Relaxed structures from a DFT study of HF adsorbed on Si0.5Ge0.5(100)-(2×1), with one H on each dimer atom

They can include metastable forms and reference structures, such as a clean host or a free molecule. Learned potentials proposed many of the starting structures, and made any amorphous part.

A slab (FGe28H25Si28), relaxed in r2SCAN+rVV10 with the first 32 atoms held:
82
Lattice="11.0667 0 0 0 11.0667 0 0 0 28" pbc="T T F"
H 3.598 0.842 5.015
H 9.121 0.841 5.006
H 4.704 1.916 5.021
H 10.257 1.954 5.036
H 0.807 3.582 5.037
H 6.372 3.599 5.017
H 1.93 4.685 5.029
H 7.483 4.721 5.046
H 9.133 6.326 5.044
H 3.584 6.371 5
H 4.724 7.489 5.036
H 10.237 7.505 5.044
H 0.831 9.102 5.049
H 6.342 9.119 5.042
H 1.928 10.234 5.017
H 7.467 10.225 5.018
Ge 2.767 0 5.959
Ge 8.3 0 5.959
Si 0 2.767 5.959
Ge 5.533 2.767 5.959
Ge 2.767 5.533 5.959
Si 8.3 5.533 5.959
Si 0 8.3 5.959
Si 5.533 8.3 5.959
Si 1.383 1.383 7.343
Ge 6.917 1.383 7.343
Si 4.15 4.15 7.343
Ge 9.683 4.15 7.343
Si 1.383 6.917 7.343
Si 6.917 6.917 7.343
Ge 4.15 9.683 7.343
Ge 9.683 9.683 7.343
Si 2.724 2.807 8.675
Si 0.05 5.513 8.703
Ge 5.534 5.533 8.721
Ge 2.754 8.277 8.74
Si 8.259 8.303 8.689
Si 5.551 11.046 8.714
Ge 11.063 0.047 8.761
Ge 8.332 2.741 8.787
Ge 4.119 1.384 9.984
Ge 9.663 6.898 9.988
Si 1.364 4.125 10.136
Si 6.936 4.165 10.061
Si 1.395 9.7 10.053
Si 9.715 1.402 10.231
Ge 4.163 6.92 10.22
Ge 6.908 9.667 10.171
Ge 5.538 2.773 11.363
Si 8.285 5.54 11.363
Ge 11.051 8.325 11.36
Si 2.771 11.053 11.351
Si 0.032 2.769 11.587
Ge 2.723 5.496 11.611
Si 5.54 8.303 11.64
Ge 8.342 11.061 11.636
Si 1.451 1.277 12.811
Si 6.992 6.838 12.844
Si 4.081 9.77 12.834
Ge 6.835 1.444 12.936
Ge 4.233 4.09 12.938
Ge 9.635 4.24 12.869
Ge 1.28 6.986 12.926
Si 9.782 9.61 12.911
Si 5.006 0.445 14.106
Ge 3.274 2.168 14.103
Si 6.071 5.077 14.117
Si 10.522 6.057 14.145
Ge 8.799 7.787 14.119
Ge 2.266 8.871 14.12
Si 0.513 10.585 14.074
Ge 7.783 3.324 14.174
H 5.335 0.048 15.506
F 0.17 2.905 15.531
H 5.713 5.491 15.505
H 10.862 5.691 15.548
H 8.369 8.164 15.545
H 0.179 10.994 15.469
H 2.834 2.503 15.558
H 1.085 2.73 15.585
H 8.178 2.979 15.616
H 2.668 8.53 15.564
